Relaxed structures: P-31c Ti3O(10-11) on P4/mbm RbAlF4(001)

2 cells of Ti3O(10-11) on 4 of RbAlF4(001), with [1-210] along [100]; the film is strained by −1.0% and −2.9% in the plane and +1.7% along its normal. The learned potential PET-MAD placed the film on the substrate, for up to three pairs of terminations. DFT then relaxed up to 6 Å on each side of the interface, with the rest of the substrate held and the rest of the film rigid, and the same atoms of each slab alone.

The strained slab of P-31c Ti3O(10-11) alone (24 O and 72 Ti atoms), relaxed in r2SCAN+rVV10:
96
Lattice="5.0745 0 0 0 20.298 0 0 0 25.6" pbc="T T F"
Ti 1.941 7.541 7.031
Ti 4.477 17.69 7.032
Ti 1.379 4.762 7.33
Ti 3.917 14.911 7.33
Ti 2.102 1.932 7.666
Ti 4.639 12.08 7.666
O 0.477 3.051 7.936
O 3.015 13.2 7.936
Ti 4.014 9.416 7.968
Ti 1.477 19.565 7.968
Ti 4.679 6.664 8.234
Ti 2.142 16.813 8.235
Ti 3.842 4.04 8.538
Ti 1.305 14.189 8.538
O 2.993 7.815 8.732
O 0.456 17.964 8.732
Ti 4.679 1.355 8.781
Ti 2.142 11.504 8.781
Ti 1.307 8.876 9.329
Ti 3.844 19.025 9.329
O 2.977 2.388 9.429
O 0.439 12.537 9.429
Ti 2.138 6.1 9.543
Ti 4.675 16.249 9.543
Ti 1.312 3.528 9.892
Ti 3.849 13.677 9.892
O 0.446 7.159 10.124
O 2.983 17.308 10.124
Ti 2.091 0.708 10.226
Ti 4.628 10.857 10.226
Ti 3.834 8.267 10.595
Ti 1.297 18.416 10.595
Ti 4.66 5.449 10.919
Ti 2.123 15.598 10.919
Ti 3.803 2.87 11.256
Ti 1.265 13.019 11.256
Ti 4.607 0.055 11.633
Ti 2.07 10.204 11.633
Ti 1.261 7.647 11.988
Ti 3.798 17.796 11.988
O 2.937 1.179 12.116
O 0.4 11.329 12.116
Ti 2.077 4.809 12.305
Ti 4.615 14.958 12.305
Ti 1.273 2.264 12.695
Ti 3.811 12.413 12.695
O 0.41 5.943 12.803
O 2.947 16.092 12.803
Ti 4.609 9.616 12.914
Ti 2.072 19.765 12.914
Ti 3.811 7.032 13.377
Ti 1.273 17.181 13.377
O 0.39 0.565 13.476
O 2.927 10.714 13.476
Ti 4.597 4.236 13.602
Ti 2.06 14.385 13.602
Ti 3.791 1.687 13.978
Ti 1.254 11.836 13.978
O 2.91 5.335 14.143
O 0.373 15.484 14.143
Ti 2.095 9.009 14.315
Ti 4.633 19.158 14.315
Ti 1.256 6.464 14.656
Ti 3.793 16.613 14.656
Ti 2.073 3.64 14.999
Ti 4.61 13.789 14.999
Ti 1.208 1.059 15.362
Ti 3.746 11.208 15.362
Ti 4.582 8.364 15.698
Ti 2.044 18.513 15.698
Ti 3.716 5.795 16.02
Ti 1.179 15.944 16.02
O 2.905 9.497 16.164
O 0.368 19.646 16.164
Ti 4.529 2.96 16.396
Ti 1.991 13.109 16.396
Ti 3.726 0.395 16.704
Ti 1.189 10.543 16.704
O 2.868 4.095 16.874
O 0.331 14.244 16.874
Ti 2.03 7.841 17.018
Ti 4.567 17.99 17.018
Ti 1.187 5.252 17.383
Ti 3.724 15.401 17.383
Ti 1.874 2.459 17.645
Ti 4.411 12.608 17.645
O 0.385 8.836 17.652
O 2.922 18.985 17.652
Ti 3.841 9.933 17.895
Ti 1.303 20.082 17.895
O 0.373 3.566 18.197
O 2.91 13.715 18.197
Ti 4.493 7.19 18.294
Ti 1.956 17.339 18.294
Ti 3.852 4.537 18.557
Ti 1.315 14.686 18.557
